Relaxed structures from a DFT study of these cases:
- a (001) superlattice of rock-salt MgO and BeO; 2 and 2 cation planes in turn, stress-free
- wurtzite BeO; stress-free

They can include metastable forms, forms that only their symmetry keeps from distorting, and reference structures, such as a clean host or a free molecule. Many lattices were held, and may come from another functional. Learned potentials proposed many of the starting structures, and made any amorphous part.

A crystal, started in the rock salt structure (BeMgO2), relaxed in PBEsol with the lattice free:
{"group": "Pmn2_1", "cell": {"a": 2.953, "b": 7.046, "c": 3.201}, "sites": [["Be", "2a", 0, 0.3981, 0.1252], ["Mg", "2a", 0, 0.8578, 0.0261], ["O", "2a", 0, 0.1498, 0.9903], ["O", "2a", 0, 0.5917, 0.8583]]}

A crystal, started in the rock salt structure (BeMgO2), relaxed in r2SCAN+rVV10 with the lattice free:
{"group": "Pmn2_1", "cell": {"a": 2.935, "b": 7.062, "c": 3.168}, "sites": [["Be", "2a", 0, 0.3991, 0.1276], ["Mg", "2a", 0, 0.8586, 0.0199], ["O", "2a", 0, 0.1491, 0.9898], ["O", "2a", 0, 0.5925, 0.8628]]}

A crystal, started in the rock salt structure (BeMgO2), relaxed in LDA with the lattice free:
{"group": "Pmn2_1", "cell": {"a": 2.916, "b": 7.009, "c": 3.149}, "sites": [["Be", "2a", 0, 0.3979, 0.1255], ["Mg", "2a", 0, 0.8583, 0.022], ["O", "2a", 0, 0.1494, 0.9915], ["O", "2a", 0, 0.5922, 0.861]]}
